Relaxed surfaces of Ti2SiN (P63/mmc)

Miller indices refer to the conventional cell with roughly a = 3.0 Å, c = 12.7 Å. A slab's termination, or an adsorbate's site, needn't be the most stable one. Unless it was free, the lattice is the bulk crystal's, which may come from another functional.

A (10-10) slab (8 N, 8 Si and 16 Ti atoms), relaxed in RPBE:
32
Lattice="3.003 0 0 0 12.922 0 0 0 25.9697" pbc="T T F"
Si 1.502 3.231 7.531
Ti 0 1.219 8.371
Ti 0 5.242 8.371
N 1.502 6.513 8.997
N 1.502 12.87 8.997
Ti 0 7.609 9.921
Ti 0 11.774 9.921
Si 0 3.231 10.012
Si 1.502 9.692 10.689
Ti 1.502 1.151 10.84
Ti 1.502 5.31 10.84
N 0 6.5 11.677
N 0 12.883 11.677
Si 1.502 3.231 12.504
Ti 1.502 7.677 12.574
Ti 1.502 11.706 12.574
Ti 0 1.216 13.395
Ti 0 5.245 13.395
Si 0 9.692 13.465
N 1.502 0.039 14.292
N 1.502 6.422 14.292
Ti 0 7.612 15.13
Ti 0 11.771 15.13
Si 0 3.231 15.281
Ti 1.502 1.148 16.049
Ti 1.502 5.313 16.049
Si 1.502 9.692 15.958
N 0 0.052 16.972
N 0 6.409 16.972
Ti 1.502 7.68 17.599
Ti 1.502 11.703 17.599
Si 0 9.692 18.439

A (10-10) slab with H added as an adsorbate (1 H, 16 N, 16 Si and 32 Ti atoms), relaxed in RPBE with the first 32 atoms held:
65
Lattice="6.0061 0 0 0 12.922 0 0 0 25.9697" pbc="T T F"
Si 1.502 3.231 6.281
Si 4.505 3.231 6.281
Ti 0 1.219 7.121
Ti 3.003 1.219 7.121
Ti 0 5.242 7.121
Ti 3.003 5.242 7.121
N 1.502 6.513 7.747
N 4.505 6.513 7.747
N 1.502 12.87 7.747
N 4.505 12.87 7.747
Ti 0 7.609 8.671
Ti 3.003 7.609 8.671
Ti 0 11.774 8.671
Ti 3.003 11.774 8.671
Si 0 3.231 8.762
Si 3.003 3.231 8.762
Si 1.502 9.692 9.439
Si 4.505 9.692 9.439
Ti 1.502 1.151 9.59
Ti 4.505 1.151 9.59
Ti 1.502 5.31 9.59
Ti 4.505 5.31 9.59
N 0 6.5 10.427
N 3.003 6.5 10.427
N 0 12.883 10.427
N 3.003 12.883 10.427
Si 1.502 3.231 11.254
Si 4.505 3.231 11.254
Ti 1.502 7.677 11.324
Ti 4.505 7.677 11.324
Ti 1.502 11.706 11.324
Ti 4.505 11.706 11.324
Ti 3.003 1.226 12.147
Ti 3.003 5.235 12.147
Ti 0 1.219 12.152
Ti 0 5.242 12.152
Si 0 9.692 12.221
Si 3.003 9.692 12.208
N 1.5 0.042 13.042
N 4.506 0.042 13.042
N 1.5 6.419 13.042
N 4.506 6.419 13.042
Ti 0 7.628 13.878
Ti 3.003 7.596 13.858
Ti 0 11.755 13.878
Ti 3.003 11.787 13.858
Si 0 3.231 14.079
Si 3.003 3.231 14.071
Si 1.531 9.692 14.646
Si 4.475 9.692 14.646
Ti 1.503 1.115 14.819
Ti 4.503 1.115 14.819
Ti 1.503 5.346 14.819
Ti 4.503 5.346 14.819
N 3.003 0.009 15.735
N 0 6.469 15.717
N 3.003 6.452 15.735
N 0 12.914 15.717
Ti 1.497 7.753 16.337
Ti 4.509 7.753 16.337
Ti 1.497 11.63 16.337
Ti 4.509 11.63 16.337
Si 3.003 9.692 17.189
Si 0 9.692 17.673
H 0 9.692 19.194

A (10-10) slab with H added as an adsorbate (1 H, 16 N, 16 Si and 32 Ti atoms), relaxed in RPBE with the first 32 atoms held:
65
Lattice="6.0061 0 0 0 12.922 0 0 0 25.9697" pbc="T T F"
Si 1.502 3.231 6.281
Si 4.505 3.231 6.281
Ti 0 1.219 7.121
Ti 3.003 1.219 7.121
Ti 0 5.242 7.121
Ti 3.003 5.242 7.121
N 1.502 6.513 7.747
N 4.505 6.513 7.747
N 1.502 12.87 7.747
N 4.505 12.87 7.747
Ti 0 7.609 8.671
Ti 3.003 7.609 8.671
Ti 0 11.774 8.671
Ti 3.003 11.774 8.671
Si 0 3.231 8.762
Si 3.003 3.231 8.762
Si 1.502 9.692 9.439
Si 4.505 9.692 9.439
Ti 1.502 1.151 9.59
Ti 4.505 1.151 9.59
Ti 1.502 5.31 9.59
Ti 4.505 5.31 9.59
N 0 6.5 10.427
N 3.003 6.5 10.427
N 0 12.883 10.427
N 3.003 12.883 10.427
Si 1.502 3.231 11.254
Si 4.505 3.231 11.254
Ti 1.502 7.677 11.324
Ti 4.505 7.677 11.324
Ti 1.502 11.706 11.324
Ti 4.505 11.706 11.324
Ti 0 1.212 12.141
Ti 3.003 1.213 12.14
Ti 0 5.247 12.138
Ti 3.003 5.252 12.14
Si 0 9.69 12.22
Si 3.003 9.694 12.195
N 1.497 0.036 13.039
N 4.51 0.036 13.039
N 1.498 6.426 13.043
N 4.508 6.426 13.043
Ti 0 7.618 13.89
Ti 3.003 7.609 13.893
Ti 0 11.75 13.897
Ti 3.003 11.775 13.876
Si 0 3.231 13.995
Si 3.003 3.229 13.996
Si 1.548 9.682 14.7
Si 4.457 9.682 14.701
Ti 1.497 1.163 14.78
Ti 4.509 1.163 14.78
Ti 1.5 5.3 14.779
Ti 4.506 5.3 14.778
N 0 0.075 15.714
N 3.003 0.083 15.706
N 0 6.368 15.692
N 3.003 6.401 15.714
Ti 1.525 11.726 16.33
Ti 4.481 11.728 16.331
Ti 1.49 7.635 16.379
Ti 4.517 7.634 16.379
Si 6.004 9.757 16.912
Si 3.006 9.68 17.194
H 0 8.143 17.654

A (10-10) slab (16 N, 16 Si and 32 Ti atoms), relaxed in RPBE with the first 32 atoms held:
64
Lattice="6.0061 0 0 0 12.922 0 0 0 25.9697" pbc="T T F"
Si 1.502 3.231 6.281
Si 4.505 3.231 6.281
Ti 0 1.219 7.121
Ti 3.003 1.219 7.121
Ti 0 5.242 7.121
Ti 3.003 5.242 7.121
N 1.502 6.513 7.747
N 4.505 6.513 7.747
N 1.502 12.87 7.747
N 4.505 12.87 7.747
Ti 0 7.609 8.671
Ti 3.003 7.609 8.671
Ti 0 11.774 8.671
Ti 3.003 11.774 8.671
Si 0 3.231 8.762
Si 3.003 3.231 8.762
Si 1.502 9.692 9.439
Si 4.505 9.692 9.439
Ti 1.502 1.151 9.59
Ti 4.505 1.151 9.59
Ti 1.502 5.31 9.59
Ti 4.505 5.31 9.59
N 0 6.5 10.427
N 3.003 6.5 10.427
N 0 12.883 10.427
N 3.003 12.883 10.427
Si 1.502 3.231 11.254
Si 4.505 3.231 11.254
Ti 1.502 7.677 11.324
Ti 4.505 7.677 11.324
Ti 1.502 11.706 11.324
Ti 4.505 11.706 11.324
Ti 0 1.216 12.144
Ti 3.003 1.216 12.145
Ti 0 5.245 12.144
Ti 3.003 5.245 12.145
Si 0 9.692 12.216
Si 3.003 9.692 12.221
N 1.502 0.04 13.042
N 4.504 0.04 13.042
N 1.502 6.421 13.042
N 4.504 6.421 13.042
Ti 0 7.61 13.879
Ti 3.003 7.611 13.878
Ti 0 11.773 13.879
Ti 3.003 11.772 13.878
Si 0 3.231 14.029
Si 3.003 3.231 14.029
Si 1.499 9.692 14.696
Si 4.507 9.692 14.696
Ti 1.501 1.146 14.798
Ti 4.505 1.146 14.798
Ti 1.501 5.315 14.798
Ti 4.505 5.315 14.798
N 0 0.05 15.72
N 3.003 0.05 15.72
N 0 6.411 15.72
N 3.003 6.411 15.72
Ti 1.501 7.684 16.346
Ti 4.505 7.684 16.346
Ti 1.501 11.699 16.346
Ti 4.505 11.699 16.346
Si 0 9.692 17.192
Si 3.003 9.692 17.19
